Relaxed surfaces of GeSi2O6 (C2)

Miller indices refer to the conventional cell with roughly a = 8.6 Å, b = 4.9 Å, c = 5.5 Å, beta = 90.2°. A slab's termination, or an adsorbate's site, needn't be the most stable one. Unless it was free, the lattice is the bulk crystal's, which may come from another functional.

A (201) slab (4 Ge, 24 O and 8 Si atoms), relaxed in r2SCAN with the first 16 atoms held:
36
Lattice="4.8979 0 0 -2.4489 7.0167 0 0 0 28.0645" pbc="T T F"
Si 1.135 1.624 11.924
O 1.629 5.694 11.978
O 2.083 0.36 12.283
Ge 2.628 4.322 12.342
O -0.366 1.268 12.4
O 1.629 2.951 12.706
Si 3.583 0.004 12.759
O -1.25 4.616 13.711
O 1.199 6.723 14.353
Si -1.314 4.319 15.305
O 1.629 1.371 15.359
Ge 2.628 0 15.723
O -0.366 3.055 15.664
O 2.083 3.962 15.781
Si 1.135 2.698 16.14
O -0.82 5.646 16.086
O 4.453 0.308 7.926
O -0.927 3.056 8.633
O -0.272 5.624 8.809
Si 1.213 6.255 8.948
O 2.139 4.939 9.093
Ge -0.331 1.547 9.239
Si -1.249 4.461 9.391
O 3.554 0.389 10.125
O 1.049 1.875 10.287
O -1.161 4.149 10.992
O 3.737 0.173 17.072
O 1.049 2.447 17.778
O -1.344 3.933 17.94
Si 1.2 6.878 18.673
Ge -0.331 2.776 18.826
O -0.31 6.4 18.972
Si -1.236 5.084 19.116
O 2.177 5.716 19.256
O 3.971 1.266 19.432
O -0.445 4.014 20.138

A (22-1) slab (6 Ge, 36 O and 12 Si atoms), relaxed in r2SCAN with the first 21 atoms held:
54
Lattice="4.9685 0 0 2.4673 11.7552 0 0 0 26.9935" pbc="T T F"
O 1.118 3.349 11.459
Ge 3.673 0.819 11.637
O 7.129 11.151 11.553
Si 3.655 10.737 12.01
O 2.079 0.333 12.112
O 6.181 8.261 12.086
O 4.262 1.941 12.818
Si 5.216 3.253 12.815
O 4.308 4.591 12.918
O 3.629 9.99 13.448
O 2.204 6.037 13.542
Ge 6.184 7.461 13.626
Si 3.699 5.622 14
O 1.256 3.147 14.076
O 4.59 6.974 14.101
O 1.804 8.583 14.808
Si 2.759 9.894 14.804
O 6.819 11.232 14.907
O 3.672 4.876 15.438
O 2.248 0.923 15.531
Ge 1.259 2.347 15.616
O 6.256 9.668 7.393
O 2.935 0.655 7.509
O 3.722 9.499 8.027
Ge 4.966 10.715 8.051
O 2.812 7.138 8.207
Si 2.324 8.743 8.317
O 1.593 2.709 8.95
Si 2.484 1.342 8.976
O 4.775 4.667 9.239
Ge 3.603 6.017 9.393
O 4.287 11.658 9.454
O 6.416 8.807 9.684
Si 1.147 3.972 9.922
O 2.253 5.153 10.029
O 3.679 1.621 10.067
O 4.453 7.08 10.468
Si 5.29 8.429 10.781
O 4.233 9.616 10.996
Si 3.738 0.503 15.996
O 1.47 6.227 15.968
O 3.839 9.715 16.022
O 4.645 1.841 16.11
Si 2.434 4.995 16.525
O 1.823 3.522 16.754
Si 1.474 6.997 17.434
O 6.143 11.511 17.423
Ge 3.927 8.836 17.53
O 4.884 7.373 17.675
O 2.255 8.387 17.784
O 2.41 5.74 18.021
O 4.548 9.913 18.733
Si 5.889 10.798 18.839
O 6.783 10.967 20.04

A (110) slab (6 Ge, 36 O and 12 Si atoms), relaxed in r2SCAN with the first 20 atoms held:
54
Lattice="7.3733 0 0 0.736 7.3952 0 0 0 26.6846" pbc="T T F"
Si 7.21 2.952 11.212
Si 3.891 6.65 11.212
O 3.448 0.739 11.792
O 7.503 4.436 11.792
O 7.469 1.831 12.348
O 4.15 5.528 12.348
O 2.877 3.053 12.898
O 6.932 6.751 12.898
Si 3.465 1.572 13.174
Si 7.52 5.27 13.174
Ge 6.5 0.957 13.493
Ge 3.182 4.655 13.493
O 4.971 1.725 13.759
O 1.652 5.423 13.759
O 2.542 0.779 14.244
O 6.596 4.476 14.244
O 7.353 0.932 15.001
O 4.034 4.629 15.001
Si 1.528 1.038 15.473
Si 5.583 4.736 15.473
O 0.859 3.763 7.426
O 6.451 6.29 7.762
Si 7.049 4.8 7.995
O 1.556 0.107 8.062
O 5.754 3.871 8.131
O 4.599 1.275 8.523
Si 1.606 3.646 8.912
Si 5.95 7.254 9.023
O 3.189 3.609 9.089
Ge 4.793 2.874 9.166
O 0.795 5.122 9.273
Ge 1.49 6.988 9.396
O 6.539 0.18 9.901
O 4.878 6.431 9.933
O 0.865 2.664 9.971
O 5.636 2.92 10.7
O 2.323 6.554 10.872
O 1.838 2.563 15.887
O 5.837 6.252 16.076
O 5.84 3.581 16.601
O 2.486 7.375 16.693
O 1.092 4.92 16.755
Si 1.559 3.418 17.242
O 4.602 1.157 17.532
O 3.289 3.856 17.526
Si 5.875 6.994 17.524
Ge 1.481 6.338 17.678
Ge 4.847 2.831 17.806
O 7.359 7.059 18.166
O 0.854 2.721 18.412
O 4.866 6.123 18.437
Si 3.809 4.957 18.748
O 2.43 5.74 19.077
O 4.748 3.72 19.365
